Relaxed point defects in Li4NpO5 (I4/m)

Each is one defect in a periodic cell, named by the atoms that it adds and removes. Nearby atoms may have rearranged, and its site needn't be the most stable one. Unless it was free, the lattice is the bulk crystal's, which may come from another functional.

One O vacancy (Li48Np12O59), relaxed in r2SCAN+U:
119
Lattice="6.6555 -6.6555 0 6.6555 6.6555 0 -19.9665 0 13.2608" pbc="T T T"
O 6.16 -4.65 0
Li 8.076 -4.199 0
O 9.92 -3.299 0
Li 5.249 -2.961 0.001
Li 2.692 -1.284 0
Li 9.654 -1.236 0
O 4.809 -0.64 0
O 11.373 -0.592 0
Np 0.027 -0.008 0
Np 6.664 -0.016 0
O 8.561 0.471 0.001
O 2.011 0.586 0
Li 3.911 1.228 0
Li 10.567 1.224 0
O 6.056 1.935 0
Li 7.852 2.825 0
O 9.978 3.278 0
Li 5.456 3.88 0
O 7.272 4.676 0
O 3.904 -5.252 2.212
O 1.42 -3.937 2.233
Np 3.33 -3.352 2.217
O 5.256 -2.757 2.155
Li 0.569 -2.078 2.187
O 2.765 -1.447 2.217
Li -2.044 -0.579 2.194
Li 4.608 -0.615 2.226
O 6.68 -0.102 2.21
Li 2.097 0.524 2.2
Li 8.734 0.527 2.242
O 3.923 1.419 2.216
Li -0.532 2.062 2.155
Li 6.076 2.085 2.16
O 1.413 2.761 2.206
Np 3.327 3.326 2.213
O 5.229 3.912 2.22
O 2.727 5.229 2.2
O 0.017 -0.009 2.272
Li 7.195 -2.146 2.501
O -0.58 -4.752 4.414
Li 1.244 -3.888 4.409
Li -1.251 -2.761 4.414
O 0.589 -1.925 4.435
Li -3.868 -1.256 4.45
Li 2.757 -1.264 4.428
O -1.916 -0.594 4.43
O 4.75 -0.585 4.42
Np -6.658 -0.002 4.43
Np 0.004 -0.008 4.424
O -4.748 0.564 4.425
O 1.925 0.58 4.434
Li -2.745 1.242 4.429
Li 3.888 1.245 4.409
O -0.577 1.909 4.436
O -3.31 3.316 4.422
O 3.323 3.323 4.422
Li 1.273 2.709 4.466
Li -1.253 3.857 4.484
O 0.57 4.728 4.451
O -2.744 -5.247 6.631
O -5.234 -3.922 6.631
Np -3.326 -3.34 6.63
O -1.417 -2.76 6.633
Li -6.087 -2.085 6.641
Li 0.569 -2.085 6.62
O -3.904 -1.43 6.63
Li -8.728 -0.573 6.646
Li -2.073 -0.573 6.615
O -6.657 -0.003 6.629
O -0.002 -0.003 6.632
Li -4.577 0.556 6.645
Li 2.079 0.556 6.616
O -2.744 1.409 6.63
Li -7.22 2.063 6.638
Li -0.565 2.063 6.624
O -5.234 2.733 6.63
Np -3.326 3.315 6.631
O -1.417 3.896 6.628
O -3.904 5.226 6.631
O -7.235 -4.752 8.847
Li -7.906 -2.761 8.847
O -6.066 -1.925 8.826
Li -10.524 -1.256 8.811
Li -3.899 -1.264 8.833
O -8.572 -0.594 8.832
O -1.906 -0.584 8.842
Np -6.651 -0.008 8.837
Np -0.002 -0.002 8.831
O -11.404 0.564 8.837
O -4.731 0.58 8.828
Li -9.4 1.242 8.832
O -7.233 1.909 8.825
Li -5.383 2.709 8.796
O -9.966 3.316 8.839
O -3.332 3.323 8.839
Li -7.908 3.857 8.778
O -6.086 4.728 8.81
Li -5.412 -3.888 8.853
Li -2.768 1.245 8.852
Li -12.771 -2.146 10.76
O -9.388 -5.237 11.046
Np -9.984 -3.33 11.048
O -8.082 -2.744 11.041
Li -15.358 -0.615 11.035
O -6.639 -0.009 10.989
Li -11.233 0.527 11.019
O -11.891 2.718 11.028
Np -9.981 3.303 11.045
O -10.546 5.209 11.044
O -11.898 -3.894 11.055
Li -6.086 -2.078 11.074
O -10.584 -1.427 11.063
Li -8.7 -0.579 11.067
O -13.286 -0.102 11.051
Li -4.558 0.524 11.061
O -9.407 1.403 11.05
Li -13.89 2.085 11.101
Li -7.187 2.062 11.106
O -8.055 3.898 11.105
